Relaxed surfaces of Zr3S4 (Cmmm)

Miller indices refer to the conventional cell with roughly a = 7.3 Å, b = 10.2 Å, c = 3.7 Å. A slab's termination, or an adsorbate's site, needn't be the most stable one. Unless it was free, the lattice is the bulk crystal's, which may come from another functional.

A (010) slab (12 S and 9 Zr atoms), relaxed in r2SCAN with the first 7 atoms held:
21
Lattice="3.6754 0 0 0 7.3512 0 0 0 27.8545" pbc="T T F"
S 0 3.676 12.601
Zr 1.838 1.838 12.703
Zr 1.838 5.513 12.703
S 0 0 12.805
S 1.838 1.817 15.254
Zr 0 3.676 15.254
S 1.838 5.534 15.254
S 0 0 7.258
S 0 3.676 7.256
Zr 1.838 1.724 7.782
Zr 1.838 5.627 7.782
Zr 0 0 9.958
S 1.838 1.87 10.18
S 1.838 5.481 10.18
S 0 0 17.613
Zr 1.838 1.998 17.744
Zr 1.838 5.353 17.744
S 0 3.676 17.952
Zr 0 0 20.083
S 1.838 1.729 20.377
S 1.838 5.623 20.377

A (111) slab (32 S and 24 Zr atoms), relaxed in r2SCAN with the first 18 atoms held:
56
Lattice="7.2827 0 0 -3.4354 12.0961 0 0 0 27.5158" pbc="T T F"
Zr 0 0 12.193
Zr 3.641 0 12.193
Zr -1.718 6.048 12.193
Zr 1.924 6.048 12.193
S 1.865 1.659 12.967
S 5.425 1.71 13.007
S 0.148 7.707 12.967
S 3.707 7.758 13.007
Zr 0.069 3.287 13.758
Zr -1.649 9.335 13.758
S 1.995 4.865 14.509
S 5.554 4.916 14.549
S 0.277 10.913 14.509
S 3.837 10.964 14.549
Zr 1.855 0.527 15.322
Zr 5.496 0.527 15.322
Zr 0.137 6.575 15.322
Zr 3.778 6.575 15.322
S 1.863 5.832 7.347
Zr 1.978 8.367 7.918
S 3.896 9.928 8.027
S 0.216 10.12 8.002
S 5.483 4.096 8.313
Zr 3.662 5.691 9.236
Zr 0.083 5.6 9.275
Zr -1.718 11.412 9.253
Zr 2.081 11.397 9.257
S 0.013 1.131 9.739
S 3.654 1.08 9.774
S -1.711 7.252 9.821
S 1.768 7.42 10.115
Zr 3.763 8.992 10.509
Zr 5.527 2.791 10.582
S 0.158 4.321 11.402
S 3.68 4.37 11.4
S -1.55 10.363 11.445
S 1.969 10.421 11.558
S 3.733 2.202 15.958
S -0.03 2.26 16.07
S -1.739 8.302 16.114
S 2.022 8.253 16.116
Zr 0.175 9.832 16.934
Zr 1.939 3.63 17.007
S 3.934 5.203 17.401
S 0.131 5.371 17.695
S 2.048 11.543 17.742
S -1.594 11.492 17.777
Zr -1.664 7.023 18.241
Zr 0.138 1.211 18.263
Zr 3.621 1.226 18.259
Zr 2.04 6.932 18.28
S 0.219 8.527 19.203
S 5.486 2.503 19.514
S 1.806 2.695 19.489
Zr 3.724 4.256 19.598
S 3.839 6.791 20.169
